Relaxed structures: Fm-3m NaCl(100) on I-42m Ag2ZnSnS4(110)

6 cells of NaCl(100) on 2 of Ag2ZnSnS4(110), with [011] along [1-10]; the film is strained by +3.2% and −1.8% in the plane and −0.1% along its normal. The learned potential PET-MAD placed the film on the substrate, for up to three pairs of terminations. DFT then relaxed up to 6 Å on each side of the interface, with the rest of the substrate held and the rest of the film rigid, and the same atoms of each slab alone.

The interface (24 Ag, 42 Cl, 42 Na, 48 S, 12 Sn and 12 Zn atoms), relaxed in r2SCAN+rVV10:
180
Lattice="4.1291 6.5093 0 -10.2614 6.5093 0 0 0 56" pbc="T T F"
S -2.106 5.607 6.755
S -5.172 12.116 6.755
Ag -7.15 5.733 7.614
Ag 0.045 5.733 7.614
S -0.127 2.399 8.605
S -3.194 8.908 8.605
Sn -10.139 6.487 8.745
Sn -2.944 6.487 8.745
S -5.221 5.526 8.936
S 1.974 5.526 8.936
Zn 1.781 3.29 9.374
Zn -1.285 9.799 9.374
Ag -1.337 3.268 10.633
Ag -4.404 9.777 10.633
S -3.872 2.481 10.824
Ag -6.733 6.434 10.802
Ag 0.463 6.434 10.802
S -6.938 8.99 10.824
S -1.947 5.736 10.861
S -5.013 12.245 10.861
Zn 0 0 12.751
S -0.175 2.336 12.751
Sn -5.131 3.255 12.751
Sn 2.065 3.255 12.751
S -5.254 5.672 12.751
S 1.942 5.672 12.751
Zn -3.066 6.509 12.751
S -3.241 8.845 12.751
S -9.08 5.76 14.63
S -1.885 5.76 14.63
S -3.949 2.505 14.727
Ag -1.533 3.255 14.678
Ag -6.664 6.509 14.678
Ag 0.531 6.509 14.678
S -7.016 9.015 14.727
Ag -4.599 9.764 14.678
Sn 0 0 16.605
S -0.123 2.417 16.605
Zn -5.131 3.255 16.605
Zn 2.065 3.255 16.605
S -5.306 5.59 16.605
S 1.89 5.59 16.605
Sn -3.066 6.509 16.605
S -3.189 8.927 16.605
S -3.949 2.505 18.484
Ag -1.533 3.255 18.533
Ag -6.664 6.509 18.533
Ag 0.531 6.509 18.533
S -7.016 9.015 18.484
Ag -4.599 9.764 18.533
S -9.08 5.76 18.581
S -1.885 5.76 18.581
Zn 0 0 20.46
S -0.175 2.336 20.46
Sn -5.131 3.255 20.46
Sn 2.065 3.255 20.46
S -5.254 5.672 20.46
S 1.942 5.672 20.46
Zn -3.066 6.509 20.46
S -3.241 8.845 20.46
S -9.08 5.76 22.338
S -1.885 5.76 22.338
S -3.949 2.505 22.435
Ag -1.533 3.255 22.387
Ag -6.664 6.509 22.387
Ag 0.531 6.509 22.387
S -7.016 9.015 22.435
Ag -4.599 9.764 22.387
Sn 0 0 24.314
S -0.123 2.417 24.314
Zn -5.131 3.255 24.314
Zn 2.065 3.255 24.314
S -5.306 5.59 24.314
S 1.89 5.59 24.314
Sn -3.066 6.509 24.314
S -3.189 8.927 24.314
S -7.076 8.888 26.127
S 0.199 8.864 26.075
Ag -4.737 9.785 26.15
Ag -1.543 3.172 26.319
S -1.822 5.722 26.255
S -9.051 5.788 26.296
Ag -6.424 6.422 26.523
Ag 0.789 6.372 26.552
Zn -3.403 6.533 27.68
Zn 3.785 6.545 27.783
S -3.331 8.798 28.048
Sn -0.961 9.515 28.108
S -0.207 2.271 28.296
Sn -8.072 9.521 28.258
S -5.188 5.419 28.495
S 1.989 5.431 28.59
Ag -2.048 2.455 29.847
S -7.144 8.057 29.817
S -0.205 8.184 29.869
Ag -4.804 8.597 29.985
Cl -3.779 8.643 32.395
Na -0.965 9.155 32.432
Cl -2.27 3.215 32.48
Cl -5.805 5.382 32.521
Na 0.448 3.727 32.627
Na -3.067 5.91 32.581
Na 2.356 6.917 32.64
Cl -9.376 7.525 32.639
Na -6.672 8.08 32.603
Cl -7.135 10.804 32.583
Na -4.429 11.413 32.594
Cl -0.333 6.367 32.668
Na -2.389 3.19 35.332
Na -5.819 5.354 35.301
Cl -3.092 5.908 35.335
Cl -6.495 8.069 35.345
Na -3.758 8.617 35.32
Cl -1.014 9.159 35.282
Na -7.171 10.79 35.34
Cl -4.42 11.311 35.348
Cl 0.349 3.724 35.383
Na -0.342 6.439 35.366
Cl 2.386 6.995 35.386
Na -9.262 7.524 35.361
Cl -2.402 3.188 38.123
Na 0.34 3.731 38.123
Cl -5.823 5.358 38.123
Na -3.08 5.901 38.123
Cl -0.338 6.443 38.123
Na 2.405 6.985 38.123
Cl -9.243 7.528 38.123
Na -6.501 8.07 38.123
Cl -3.758 8.613 38.123
Na -1.016 9.155 38.123
Cl -7.179 10.782 38.123
Na -4.436 11.325 38.123
Na -2.402 3.188 40.897
Cl 0.34 3.731 40.897
Na -5.823 5.358 40.897
Cl -3.08 5.901 40.897
Na -0.338 6.443 40.897
Cl 2.405 6.985 40.897
Na -9.243 7.528 40.897
Cl -6.501 8.07 40.897
Na -3.758 8.613 40.897
Cl -1.016 9.155 40.897
Na -7.179 10.782 40.897
Cl -4.436 11.325 40.897
Cl -2.402 3.188 43.67
Na 0.34 3.731 43.67
Cl -5.823 5.358 43.67
Na -3.08 5.901 43.67
Cl -0.338 6.443 43.67
Na 2.405 6.985 43.67
Cl -9.243 7.528 43.67
Na -6.501 8.07 43.67
Cl -3.758 8.613 43.67
Na -1.016 9.155 43.67
Cl -7.179 10.782 43.67
Na -4.436 11.325 43.67
Cl 0.342 3.733 46.431
Cl -3.079 5.902 46.431
Cl 2.406 6.987 46.431
Cl -6.499 8.072 46.431
Cl -1.014 9.157 46.431
Cl -4.434 11.327 46.431
Na -2.39 3.196 46.462
Na -5.811 5.366 46.462
Na -0.326 6.451 46.462
Na -9.232 7.536 46.462
Na -3.747 8.621 46.462
Na -7.167 10.791 46.462
Na 0.343 3.734 49.163
Na -3.077 5.904 49.163
Na 2.408 6.989 49.163
Na -6.498 8.074 49.163
Na -1.013 9.159 49.163
Na -4.433 11.328 49.163
Cl -2.4 3.19 49.267
Cl -5.821 5.359 49.267
Cl -0.336 6.444 49.267
Cl -9.241 7.529 49.267
Cl -3.756 8.614 49.267
Cl -7.176 10.784 49.267

The strained slab of Fm-3m NaCl(100) alone (42 Cl and 42 Na atoms), relaxed in r2SCAN+rVV10:
84
Lattice="4.1291 6.5093 0 -10.2614 6.5093 0 0 0 30.24" pbc="T T F"
Cl -2.4 3.192 6.759
Cl -5.819 5.359 6.756
Cl -0.336 6.446 6.752
Cl -9.239 7.528 6.752
Cl -3.755 8.614 6.758
Cl -7.176 10.784 6.754
Na 0.348 3.736 6.858
Na -3.079 5.905 6.86
Na 2.401 6.988 6.858
Na -6.499 8.075 6.86
Na -1.012 9.16 6.863
Na -4.426 11.328 6.859
Na -5.819 5.357 9.549
Na -0.335 6.444 9.547
Na -3.754 8.612 9.549
Na -2.398 3.188 9.55
Cl 0.342 3.731 9.582
Cl -3.077 5.9 9.585
Cl 2.407 6.983 9.583
Na -9.241 7.528 9.55
Cl -6.5 8.069 9.586
Cl -1.014 9.154 9.586
Na -7.175 10.78 9.552
Cl -4.435 11.325 9.585
Cl -2.401 3.186 12.345
Na 0.341 3.728 12.345
Cl -5.822 5.355 12.345
Na -3.079 5.898 12.345
Cl -0.337 6.44 12.345
Na 2.406 6.983 12.345
Cl -9.242 7.525 12.345
Na -6.5 8.068 12.345
Cl -3.757 8.61 12.345
Na -1.014 9.152 12.345
Cl -7.178 10.78 12.345
Na -4.435 11.322 12.345
Na -2.401 3.186 15.118
Cl 0.341 3.728 15.118
Na -5.822 5.355 15.118
Cl -3.079 5.898 15.118
Na -0.337 6.44 15.118
Cl 2.406 6.983 15.118
Na -9.242 7.525 15.118
Cl -6.5 8.068 15.118
Na -3.757 8.61 15.118
Cl -1.014 9.152 15.118
Na -7.178 10.78 15.118
Cl -4.435 11.322 15.118
Cl -2.401 3.186 17.892
Na 0.341 3.728 17.892
Cl -5.822 5.355 17.892
Na -3.079 5.898 17.892
Cl -0.337 6.44 17.892
Na 2.406 6.983 17.892
Cl -9.242 7.525 17.892
Na -6.5 8.068 17.892
Cl -3.757 8.61 17.892
Na -1.014 9.152 17.892
Cl -7.178 10.78 17.892
Na -4.435 11.322 17.892
Na -2.389 3.194 20.683
Cl 0.343 3.73 20.653
Na -5.81 5.364 20.683
Cl -3.078 5.9 20.653
Na -0.325 6.448 20.683
Cl 2.408 6.985 20.653
Na -9.23 7.533 20.683
Cl -6.498 8.069 20.653
Na -3.745 8.618 20.683
Cl -1.013 9.154 20.653
Na -7.166 10.788 20.683
Cl -4.433 11.324 20.653
Na 0.344 3.732 23.384
Na -3.076 5.901 23.384
Na 2.409 6.986 23.384
Na -6.497 8.071 23.384
Na -1.012 9.156 23.384
Na -4.432 11.326 23.384
Cl -2.399 3.187 23.489
Cl -5.819 5.357 23.489
Cl -0.334 6.442 23.489
Cl -9.24 7.527 23.489
Cl -3.755 8.611 23.489
Cl -7.175 10.781 23.489
